Relaxed crystal structures

KCu3O2(AsO4)2 (C2/m), relaxed in r2SCAN:
{"group": "C2/m", "cell": {"a": 9.905, "b": 5.948, "c": 7.931, "beta": 115.66}, "sites": [["K", "2a", 0, 0, 0], ["Cu", "2c", 0, 0, 0.5], ["Cu", "4f", 0.25, 0.25, 0.5], ["As", "4i", 0.4428, 0, 0.238], ["O", "4i", 0.2073, 0, 0.5988], ["O", "4i", 0.2938, 0, 0.2819], ["O", "4i", 0.3893, 0, 0.0045], ["O", "8j", 0.0466, 0.2596, 0.3349]]}

KCr3O8 (C2/m), relaxed in r2SCAN:
{"group": "C2/m", "cell": {"a": 8.565, "b": 5.434, "c": 7.646, "beta": 95.09}, "sites": [["Cr", "2a", 0, 0, 0], ["K", "2c", 0, 0, 0.5], ["Cr", "4i", 0.3732, 0, 0.2042], ["O", "4i", 0.2242, 0, 0.0545], ["O", "4i", 0.3175, 0, 0.3979], ["O", "8j", 0.481, 0.2521, 0.1803]]}

KRuWO6 (P4/nmm), relaxed in r2SCAN:
{"group": "P4/nmm", "origin": 2, "cell": {"a": 5.334, "c": 8.488}, "sites": [["K", "2a", 0.75, 0.25, 0], ["Ru", "2c", 0.25, 0.25, 0.2453], ["W", "2c", 0.25, 0.25, 0.6967], ["O", "2c", 0.25, 0.25, 0.034], ["O", "2c", 0.25, 0.25, 0.4913], ["O", "8j", 0.507, 0.507, 0.2541]]}

KRuWO6 (F-43m), relaxed in r2SCAN:
{"group": "F-43m", "cell": {"a": 7.666}, "sites": [["K", "4a", 0, 0, 0], ["Ru", "4c", 0.25, 0.25, 0.25], ["W", "4d", 0.75, 0.75, 0.75], ["O", "24g", 0.5011, 0.25, 0.25]]}

K2ZrIrO6 (Fm-3m), relaxed in r2SCAN:
{"group": "Fm-3m", "cell": {"a": 8.022}, "sites": [["Ir", "4a", 0, 0, 0], ["Zr", "4b", 0.5, 0.5, 0.5], ["K", "8c", 0.25, 0.25, 0.25], ["O", "24e", 0.2399, 0, 0]]}

K3OsTa2O9 (P-3m1), relaxed in r2SCAN:
{"group": "P-3m1", "cell": {"a": 5.598, "c": 6.857}, "sites": [["K", "1a", 0, 0, 0], ["K", "2d", "1/3", "2/3", 0.6656], ["Os", "1b", 0, 0, 0.5], ["Ta", "2d", "1/3", "2/3", 0.1691], ["O", "3e", 0.5, 0, 0], ["O", "6i", 0.1651, -0.1651, 0.3357]]}

K2IrTa2O9 (P-3m1), relaxed in r2SCAN:
{"group": "P-3m1", "cell": {"a": 5.531, "c": 6.838}, "sites": [["K", "2d", "1/3", "2/3", 0.6671], ["Ir", "1b", 0, 0, 0.5], ["Ta", "2d", "1/3", "2/3", 0.1608], ["O", "3e", 0.5, 0, 0], ["O", "6i", 0.165, -0.165, 0.3397]]}

KFeCr2O8 (C2/m), relaxed in r2SCAN:
{"group": "C2/m", "cell": {"a": 8.608, "b": 5.487, "c": 7.675, "beta": 95.02}, "sites": [["Fe", "2a", 0, 0, 0], ["K", "2c", 0, 0, 0.5], ["Cr", "4i", 0.3741, 0, 0.2073], ["O", "4i", 0.2268, 0, 0.0566], ["O", "4i", 0.3155, 0, 0.399], ["O", "8j", 0.4805, 0.2493, 0.1832]]}
